Relaxed structures: Y6MoO12

In Y6MoO12, every Y atom was replaced by Al or Lu. Each began in the structure of Y6MoO12, and the atoms and the lattice relaxed within its symmetry.

Y6MoO12 (R-3), relaxed in HSE06 (VASP):
{"group": "R-3", "cell": {"a": 9.726, "c": 9.304}, "sites": [["Mo", "3a", 0, 0, 0], ["O", "18f", 0.0317, 0.808, 0.4005], ["O", "18f", 0.037, 0.8555, 0.8882], ["Y", "18f", 0.0419, 0.7873, 0.6438]]}

Y6MoO12 (R-3), relaxed in PBEsol (VASP):
{"group": "R-3", "cell": {"a": 9.69, "c": 9.273}, "sites": [["Mo", "3a", 0, 0, 0], ["O", "18f", 0.0326, 0.8092, 0.4004], ["O", "18f", 0.0383, 0.8544, 0.8874], ["Y", "18f", 0.0425, 0.7868, 0.6434]]}

Al6MoO12 (R-3), relaxed in HSE06 (VASP):
{"group": "R-3", "cell": {"a": 8.574, "c": 8.031}, "sites": [["Al", "18f", 0.0176, 0.779, 0.6352], ["Mo", "3a", 0, 0, 0], ["O", "18f", 0.0003, 0.8161, 0.871], ["O", "18f", 0.0102, 0.8031, 0.3863]]}

Lu6MoO12 (R-3), relaxed in PBEsol (VASP):
{"group": "R-3", "cell": {"a": 9.565, "c": 9.099}, "sites": [["Lu", "18f", 0.0405, 0.7855, 0.642], ["Mo", "3a", 0, 0, 0], ["O", "18f", 0.031, 0.8101, 0.3983], ["O", "18f", 0.0351, 0.8504, 0.8851]]}

Lu6MoO12 (R-3), held on the lattice of Y6MoO12, relaxed in HSE06 (VASP):
{"group": "R-3", "cell": {"a": 9.725, "c": 9.304}, "sites": [["Lu", "18f", 0.0388, 0.7863, 0.6424], ["Mo", "3a", 0, 0, 0], ["O", "18f", 0.0296, 0.8075, 0.3996], ["O", "18f", 0.0304, 0.851, 0.8868]]}

Lu6MoO12 (R-3), held on the lattice of Y6MoO12, relaxed in PBEsol (VASP):
{"group": "R-3", "cell": {"a": 9.69, "c": 9.273}, "sites": [["Lu", "18f", 0.0386, 0.7856, 0.6416], ["Mo", "3a", 0, 0, 0], ["O", "18f", 0.0298, 0.8084, 0.3991], ["O", "18f", 0.0299, 0.8485, 0.8856]]}

Lu6MoO12 (R-3), held on the lattice of Y6MoO12, relaxed in r2SCAN (VASP):
{"group": "R-3", "cell": {"a": 9.756, "c": 9.328}, "sites": [["Lu", "18f", 0.0382, 0.7859, 0.642], ["Mo", "3a", 0, 0, 0], ["O", "18f", 0.0292, 0.8077, 0.3991], ["O", "18f", 0.0295, 0.849, 0.8861]]}
